Relaxed surfaces of MoP2S (P-1)

Miller indices refer to the conventional cell with roughly a = 6.1 Å, b = 6.2 Å, c = 7.9 Å, alpha = 78.6°, beta = 90.8°, gamma = 90.0°. A slab's termination, or an adsorbate's site, needn't be the most stable one. Unless it was free, the lattice is the bulk crystal's, which may come from another functional.

A (001) slab with H added as an adsorbate (HMo8P16S8), relaxed in r2SCAN with the first 16 atoms held:
33
Lattice="6.1247 0 0 -0.0031 6.2471 0 0 0 28.7711" pbc="T T F"
P 2.703 1.327 6.002
P 2.722 3.36 6.012
S 5.673 2.35 7.62
S 5.63 5.443 7.578
P 2.679 0.861 8.172
P 2.676 3.817 8.182
Mo 4.999 0.77 9.225
Mo 4.98 3.901 9.269
Mo 1.109 2.334 9.447
Mo 1.134 5.457 9.364
P 3.43 2.283 10.489
P 3.423 5.499 10.471
S 0.472 0.743 11.052
S 0.464 3.922 11.061
P 3.963 1.924 12.623
P 3.952 5.854 12.603
P 2.15 2.73 13.648
P 2.152 5.047 13.662
S 5.639 0.745 15.212
S 5.63 3.907 15.218
P 2.673 2.376 15.786
P 2.673 5.411 15.796
Mo 4.984 2.325 16.837
Mo 4.973 5.445 16.894
Mo 1.12 0.758 16.998
Mo 1.099 3.887 17.05
P 3.433 0.836 18.102
P 3.415 3.854 18.077
S 0.439 2.31 18.664
S 0.461 5.465 18.687
P 3.21 1.195 20.218
P 3.771 3.278 20.2
H 2.624 3.8 20.868

A (001) slab with H added as an adsorbate (HMo8P16S8), relaxed in r2SCAN with the first 16 atoms held:
33
Lattice="6.1247 0 0 -0.0031 6.2471 0 0 0 28.7711" pbc="T T F"
P 2.703 1.327 6.002
P 2.722 3.36 6.012
S 5.673 2.35 7.62
S 5.63 5.443 7.578
P 2.679 0.861 8.172
P 2.676 3.817 8.182
Mo 4.999 0.77 9.225
Mo 4.98 3.901 9.269
Mo 1.109 2.334 9.447
Mo 1.134 5.457 9.364
P 3.43 2.283 10.489
P 3.423 5.499 10.471
S 0.472 0.743 11.052
S 0.464 3.922 11.061
P 3.963 1.924 12.623
P 3.952 5.854 12.603
P 2.136 2.72 13.636
P 2.154 5.04 13.664
S 5.638 0.712 15.231
S 5.628 3.903 15.253
P 2.648 2.36 15.766
P 2.653 5.396 15.798
Mo 4.958 2.299 16.849
Mo 1.113 0.731 17.008
Mo 4.92 5.444 16.951
Mo 1.097 3.867 17.058
P 3.374 0.905 18.107
P 3.37 3.677 18.158
H 3.705 5.301 18.342
S 0.378 2.288 18.659
S 0.446 5.445 18.706
P 3.326 1.237 20.292
P 3.416 3.27 20.336

A (001) slab with OH added as an adsorbate (HMo8OP16S8), relaxed in r2SCAN with the first 16 atoms held:
34
Lattice="6.1247 0 0 -0.0031 6.2471 0 0 0 28.7711" pbc="T T F"
P 2.703 1.327 6.002
P 2.722 3.36 6.012
S 5.673 2.35 7.62
S 5.63 5.443 7.578
P 2.679 0.861 8.172
P 2.676 3.817 8.182
Mo 4.999 0.77 9.225
Mo 4.98 3.901 9.269
Mo 1.109 2.334 9.447
Mo 1.134 5.457 9.364
P 3.43 2.283 10.489
P 3.423 5.499 10.471
S 0.472 0.743 11.052
S 0.464 3.922 11.061
P 3.963 1.924 12.623
P 3.952 5.854 12.603
P 2.152 2.726 13.652
P 2.154 5.042 13.663
S 5.638 0.743 15.214
S 5.637 3.899 15.218
P 2.679 2.371 15.789
P 2.675 5.408 15.797
Mo 4.988 2.324 16.843
Mo 4.978 5.441 16.891
Mo 1.126 0.751 16.997
Mo 1.102 3.879 17.052
P 3.429 0.813 18.108
P 3.419 3.842 18.051
S 0.458 2.302 18.668
S 0.461 5.457 18.688
P 3.236 1.162 20.23
P 3.867 3.211 20.17
O 2.806 3.935 21.184
H 3.105 4.827 21.414
